Relaxed structures: Pnnm PtGe2(010) on Pna21 BeSiN2(100)

5 cells of PtGe2(010) on 3 of BeSiN2(100), with [100] along [010]; the film is strained by −0.4% and −4.6% in the plane and +1.8% along its normal. The learned potential PET-MAD placed the film on the substrate, for up to three pairs of terminations. DFT then relaxed up to 6 Å on each side of the interface, with the rest of the substrate held and the rest of the film rigid, and the same atoms of each slab alone.

The interface (42 Be, 40 Ge, 84 N, 20 Pt and 42 Si atoms), relaxed in r2SCAN+rVV10:
228
Lattice="0 5.7387 0 -14.0166 0 0 0 0 43.2" pbc="T T F"
N -13.415 2.176 7.293
N -8.743 2.176 7.293
N -4.071 2.176 7.293
N -13.388 5.062 7.268
N -8.716 5.062 7.268
N -4.043 5.062 7.268
Si -11.794 2.17 7.501
Si -7.122 2.17 7.501
Si -2.449 2.17 7.501
Be -11.843 5.041 7.489
Be -7.171 5.041 7.489
Be -2.498 5.041 7.489
Be -13.999 0.682 7.91
Be -9.326 0.682 7.91
Be -4.654 0.682 7.91
N -11.054 3.613 7.93
N -6.382 3.613 7.93
N -1.71 3.613 7.93
Si -13.967 3.678 7.968
Si -9.295 3.678 7.968
Si -4.623 3.678 7.968
N -11.091 0.734 8.061
N -6.419 0.734 8.061
N -1.747 0.734 8.061
Si -11.686 0.709 9.747
Si -7.014 0.709 9.747
Si -2.342 0.709 9.747
N -13.459 3.598 9.697
N -8.786 3.598 9.697
N -4.114 3.598 9.697
N -13.411 0.715 9.778
N -8.738 0.715 9.778
N -4.066 0.715 9.778
Be -11.714 3.599 9.807
Be -7.041 3.599 9.807
Be -2.369 3.599 9.807
N -11.111 2.142 10.54
N -6.438 2.142 10.54
N -1.766 2.142 10.54
Be -14.003 2.16 10.524
Be -9.33 2.16 10.524
Be -4.658 2.16 10.524
Si -13.995 5.018 10.542
N -11.079 5.03 10.517
Si -9.322 5.018 10.542
N -6.407 5.03 10.517
Si -4.65 5.018 10.542
N -1.735 5.03 10.517
N -13.426 2.169 12.216
Si -11.678 2.152 12.188
N -8.754 2.169 12.216
Si -7.006 2.152 12.188
N -4.082 2.169 12.216
Si -2.333 2.152 12.188
N -13.452 5.003 12.188
Be -11.679 5.02 12.2
N -8.78 5.003 12.188
Be -7.007 5.02 12.2
N -4.108 5.003 12.188
Be -2.335 5.02 12.2
Be -14.015 0.719 13.02
N -11.116 0.735 13.032
Be -9.343 0.719 13.02
N -6.444 0.735 13.032
Be -4.671 0.719 13.02
N -1.772 0.735 13.032
Si -14.014 3.587 13.032
N -11.09 3.57 13.004
Si -9.342 3.587 13.032
N -6.418 3.57 13.004
Si -4.669 3.587 13.032
N -1.746 3.57 13.004
N -13.426 0.701 14.701
Si -11.678 0.718 14.673
N -8.754 0.701 14.701
Si -7.006 0.718 14.673
N -4.082 0.701 14.701
Si -2.333 0.718 14.673
N -13.452 3.605 14.672
Be -11.679 3.588 14.684
N -8.78 3.605 14.672
Be -7.007 3.588 14.684
N -4.108 3.605 14.672
Be -2.335 3.588 14.684
N -11.116 2.134 15.517
N -6.444 2.134 15.517
N -1.772 2.134 15.517
Be -14.015 2.151 15.505
Be -9.343 2.151 15.505
Be -4.671 2.151 15.505
Si -14.014 5.021 15.517
N -11.09 5.038 15.489
Si -9.342 5.021 15.517
N -6.418 5.038 15.489
Si -4.669 5.021 15.517
N -1.746 5.038 15.489
N -13.426 2.169 17.186
Si -11.678 2.152 17.158
N -8.754 2.169 17.186
Si -7.006 2.152 17.158
N -4.082 2.169 17.186
Si -2.333 2.152 17.158
N -13.452 5.003 17.157
Be -11.679 5.02 17.169
N -8.78 5.003 17.157
Be -7.007 5.02 17.169
N -4.108 5.003 17.157
Be -2.335 5.02 17.169
Be -14.015 0.719 17.99
N -11.116 0.735 18.002
Be -9.343 0.719 17.99
N -6.444 0.735 18.002
Be -4.671 0.719 17.99
N -1.772 0.735 18.002
Si -14.014 3.587 18.001
N -11.09 3.57 17.973
Si -9.342 3.587 18.001
N -6.418 3.57 17.973
Si -4.669 3.587 18.001
N -1.746 3.57 17.973
Si -7.007 0.709 19.627
N -13.441 3.594 19.634
N -8.776 3.594 19.642
N -4.1 3.594 19.645
N -13.425 0.717 19.679
Si -11.669 0.732 19.655
N -8.76 0.702 19.671
N -4.076 0.705 19.688
Si -2.328 0.726 19.655
Be -11.665 3.586 19.657
Be -6.997 3.571 19.65
Be -2.334 3.583 19.666
Si -14.01 5.006 20.449
N -11.082 5.037 20.446
N -6.409 5.029 20.408
N -1.735 5.035 20.446
N -11.116 2.144 20.52
N -6.445 2.104 20.47
N -1.768 2.135 20.524
Be -9.351 2.165 20.477
Be -4.681 2.162 20.473
Be -0.01 2.187 20.459
Si -9.339 5.009 20.472
Si -4.666 5.008 20.481
Si -7.005 2.133 22.13
N -13.41 5.032 22.072
Be -11.642 5.011 22.126
N -8.761 5.038 22.106
Be -7.003 5.01 22.064
N -4.075 5.014 22.128
Si -11.641 2.213 22.202
N -8.752 2.178 22.196
N -4.055 2.208 22.238
Si -2.308 2.189 22.212
N -13.388 2.259 22.242
Be -2.317 5.017 22.163
Be -0.022 0.773 22.519
Be -4.697 0.737 22.744
N -6.424 3.591 22.718
Be -9.43 0.734 22.753
N -6.392 0.691 22.894
N -1.617 0.737 22.928
N -10.982 3.616 22.948
N -1.731 3.622 22.927
N -11.174 0.719 22.958
Si -4.764 3.641 23.032
Si -9.246 3.641 23.066
Si -0.008 3.705 23.071
Ge -6.624 0.285 24.712
Ge -11.979 0.425 24.7
Ge -1.232 0.455 24.786
Ge -3.883 0.415 24.938
Ge -9.27 0.424 25.013
Pt -13.628 4.343 25.327
Pt -8.11 4.057 25.428
Pt -5.133 4.11 25.467
Pt -10.861 4.185 25.607
Pt -2.374 4.174 25.624
Ge -6.613 2.184 26.263
Ge -12.268 2.271 26.279
Ge -0.935 2.303 26.34
Ge -9.452 2.286 26.488
Ge -3.797 2.272 26.454
Ge -13.617 5.092 27.771
Ge -7.997 5.052 27.813
Ge -5.232 5.054 27.838
Ge -10.811 5.064 27.906
Ge -2.419 5.066 27.921
Pt -12.231 1.276 28.634
Pt -6.616 1.259 28.625
Pt -0.991 1.283 28.649
Pt -9.429 1.294 28.728
Pt -3.801 1.294 28.717
Ge -10.835 3.205 29.513
Ge -7.987 3.23 29.48
Ge -5.24 3.226 29.487
Ge -2.4 3.201 29.516
Ge -13.617 3.265 29.453
Ge -12.22 0.311 30.982
Ge -9.417 0.311 30.982
Ge -6.614 0.311 30.982
Ge -3.81 0.311 30.982
Ge -1.007 0.311 30.982
Pt -13.622 4.131 31.832
Pt -10.819 4.131 31.832
Pt -8.015 4.131 31.832
Pt -5.212 4.131 31.832
Pt -2.409 4.131 31.832
Ge -12.218 2.169 32.611
Ge -9.415 2.169 32.611
Ge -6.612 2.169 32.611
Ge -3.808 2.169 32.611
Ge -1.005 2.169 32.611
Ge -13.62 5.016 34.227
Ge -10.816 5.016 34.227
Ge -8.013 5.016 34.227
Ge -5.21 5.016 34.227
Ge -2.406 5.016 34.227
Pt -12.221 1.269 34.882
Pt -9.417 1.269 34.882
Pt -6.614 1.269 34.882
Pt -3.811 1.269 34.882
Pt -1.007 1.269 34.882
Ge -13.623 3.144 35.928
Ge -10.82 3.144 35.928
Ge -8.017 3.144 35.928
Ge -5.213 3.144 35.928
Ge -2.41 3.144 35.928

The strained slab of Pnnm PtGe2(010) alone (40 Ge and 20 Pt atoms), relaxed in r2SCAN+rVV10:
60
Lattice="0 5.7387 0 -14.0166 0 0 0 0 25.6" pbc="T T F"
Ge -12.21 0.29 7.163
Ge -9.407 0.29 7.163
Ge -6.604 0.29 7.165
Ge -3.8 0.29 7.161
Ge -0.997 0.29 7.165
Pt -13.612 4.168 8.199
Pt -10.809 4.168 8.198
Pt -8.005 4.168 8.199
Pt -5.202 4.168 8.198
Pt -2.399 4.168 8.198
Ge -12.21 2.154 8.83
Ge -9.407 2.154 8.83
Ge -6.603 2.155 8.831
Ge -3.8 2.153 8.83
Ge -0.997 2.155 8.831
Ge -10.809 5.055 10.45
Ge -13.613 5.055 10.45
Ge -8.006 5.055 10.45
Ge -5.203 5.055 10.45
Ge -2.399 5.055 10.45
Pt -12.211 1.261 11.208
Pt -9.408 1.26 11.208
Pt -6.604 1.261 11.209
Pt -3.801 1.26 11.208
Pt -0.998 1.261 11.208
Ge -13.613 3.186 12.059
Ge -10.809 3.186 12.059
Ge -8.007 3.187 12.059
Ge -5.202 3.186 12.059
Ge -2.4 3.186 12.059
Ge -12.212 0.317 13.544
Ge -9.409 0.317 13.544
Ge -6.605 0.317 13.544
Ge -3.802 0.317 13.544
Ge -0.999 0.317 13.544
Pt -13.614 4.137 14.394
Pt -10.81 4.137 14.394
Pt -8.007 4.137 14.394
Pt -5.204 4.137 14.394
Pt -2.4 4.137 14.394
Ge -12.21 2.175 15.173
Ge -9.407 2.175 15.173
Ge -6.603 2.175 15.173
Ge -3.8 2.175 15.173
Ge -0.997 2.175 15.173
Ge -13.611 5.021 16.789
Ge -10.808 5.021 16.789
Ge -8.005 5.021 16.789
Ge -5.201 5.021 16.789
Ge -2.398 5.021 16.789
Pt -12.212 1.274 17.444
Pt -9.409 1.274 17.444
Pt -6.606 1.274 17.444
Pt -3.802 1.274 17.444
Pt -0.999 1.274 17.444
Ge -13.615 3.149 18.49
Ge -10.812 3.149 18.49
Ge -8.009 3.149 18.49
Ge -5.205 3.149 18.49
Ge -2.402 3.149 18.49
